Relaxed crystal structures

RhGa3 (Cmcm), relaxed in PBE:
{"group": "Cmcm", "cell": {"a": 3.302, "b": 9.184, "c": 8.509}, "sites": [["Rh", "4c", 0, 0.2329, 0.25], ["Ga", "4c", 0, 0.9519, 0.25], ["Ga", "8f", 0, 0.3634, 0.5386]]}

CaRh2 (Fd-3m), relaxed in PBE:
{"group": "Fd-3m", "origin": 2, "cell": {"a": 7.563}, "sites": [["Ca", "8b", 0.375, 0.375, 0.375], ["Rh", "16c", 0, 0, 0]]}

Sc6RhTe2 (P-62m), relaxed in PBE:
{"group": "P-62m", "cell": {"a": 7.804, "c": 3.786}, "sites": [["Sc", "3g", 0.2424, 0, 0.5], ["Sc", "3f", 0.6087, 0, 0], ["Rh", "1a", 0, 0, 0], ["Te", "2d", "1/3", "2/3", 0.5]]}

V3Rh (Pm-3n), relaxed in PBE:
{"group": "Pm-3n", "cell": {"a": 4.774}, "sites": [["V", "6c", 0.25, 0, 0.5], ["Rh", "2a", 0, 0, 0]]}

Ti6RhSb (Pm-3), relaxed in PBE:
{"group": "Pm-3", "cell": {"a": 5.119}, "sites": [["Ti", "6f", 0.2397, 0, 0.5], ["Rh", "1a", 0, 0, 0], ["Sb", "1b", 0.5, 0.5, 0.5]]}

Ti6RhGa (Pm-3), relaxed in PBE:
{"group": "Pm-3", "cell": {"a": 5.047}, "sites": [["Ti", "6f", 0.2463, 0, 0.5], ["Rh", "1a", 0, 0, 0], ["Ga", "1b", 0.5, 0.5, 0.5]]}

Ti6RhIn (Pm-3), relaxed in PBE:
{"group": "Pm-3", "cell": {"a": 5.132}, "sites": [["Ti", "6f", 0.2403, 0, 0.5], ["Rh", "1a", 0, 0, 0], ["In", "1b", 0.5, 0.5, 0.5]]}

Ti6RhZn (Pm-3), relaxed in PBE:
{"group": "Pm-3", "cell": {"a": 5.041}, "sites": [["Ti", "6f", 0.2475, 0, 0.5], ["Rh", "1a", 0, 0, 0], ["Zn", "1b", 0.5, 0.5, 0.5]]}

CaNi2Rh3 (P6/mmm), relaxed in PBE:
{"group": "P6/mmm", "cell": {"a": 5.231, "c": 4.028}, "sites": [["Ca", "1a", 0, 0, 0], ["Ni", "2c", "1/3", "2/3", 0], ["Rh", "3g", 0.5, 0, 0.5]]}

Ti6CoRh (Pm-3), relaxed in PBE:
{"group": "Pm-3", "cell": {"a": 4.973}, "sites": [["Ti", "6f", 0.255, 0, 0.5], ["Rh", "1a", 0, 0, 0], ["Co", "1b", 0.5, 0.5, 0.5]]}
